Relaxed crystal structures

Ti2Ni2Cd (P4/mbm), relaxed in r2SCAN:
{"group": "P4/mbm", "cell": {"a": 7.001, "c": 2.961}, "sites": [["Ti", "4g", 0.1638, 0.6638, 0], ["Ni", "4h", 0.3737, 0.8737, 0.5], ["Cd", "2b", 0, 0, 0.5]]}

Ca2Ni2Cd (Immm), relaxed in r2SCAN:
{"group": "Immm", "cell": {"a": 4.236, "b": 5.573, "c": 8.673}, "sites": [["Ca", "4j", 0.5, 0, 0.2965], ["Ni", "4h", 0, 0.2093, 0.5], ["Cd", "2a", 0, 0, 0]]}

CsNi2Te2 (I4/mmm), relaxed in r2SCAN:
{"group": "I4/mmm", "cell": {"a": 4.168, "c": 15.6}, "sites": [["Cs", "2a", 0, 0, 0], ["Ni", "4d", 0, 0.5, 0.25], ["Te", "4e", 0, 0, 0.3416]]}

TiNi2In2 (P-3m1), relaxed in r2SCAN:
{"group": "P-3m1", "cell": {"a": 4.239, "c": 5.296}, "sites": [["Ti", "1a", 0, 0, 0], ["Ni", "2d", "1/3", "2/3", 0.1347], ["In", "2d", "1/3", "2/3", 0.6489]]}

Ni2TiTe2 (P-3m1), relaxed in PBEsol:
{"group": "P-3m1", "cell": {"a": 4.056, "c": 6.99}, "sites": [["Ti", "1a", 0, 0, 0], ["Ni", "2d", "1/3", "2/3", 0.114], ["Te", "2d", "1/3", "2/3", 0.7285]]}

Mg2TiNi2 (P-3m1), relaxed in r2SCAN:
{"group": "P-3m1", "cell": {"a": 4.125, "c": 5.452}, "sites": [["Ti", "1a", 0, 0, 0], ["Ni", "2d", "1/3", "2/3", 0.1188], ["Mg", "2d", "1/3", "2/3", 0.6456]]}

TiNi2Ga2 (P-3m1), relaxed in r2SCAN:
{"group": "P-3m1", "cell": {"a": 4.082, "c": 4.83}, "sites": [["Ti", "1a", 0, 0, 0], ["Ni", "2d", "1/3", "2/3", 0.1466], ["Ga", "2d", "1/3", "2/3", 0.6422]]}

VNi2Ga2 (P-3m1), relaxed in PBEsol:
{"group": "P-3m1", "cell": {"a": 4.007, "c": 4.822}, "sites": [["V", "1a", 0, 0, 0], ["Ni", "2d", "1/3", "2/3", 0.1489], ["Ga", "2d", "1/3", "2/3", 0.6476]]}

Ni2TiTe2 (Pmma), relaxed in r2SCAN:
{"group": "Pmma", "cell": {"a": 6.43, "b": 3.552, "c": 8.983}, "sites": [["Ti", "2e", 0.25, 0, 0.0484], ["Ni", "4j", 0.5579, 0.5, 0.1269], ["Te", "2f", 0.25, 0.5, 0.2973], ["Te", "2e", 0.25, 0, 0.7248]]}
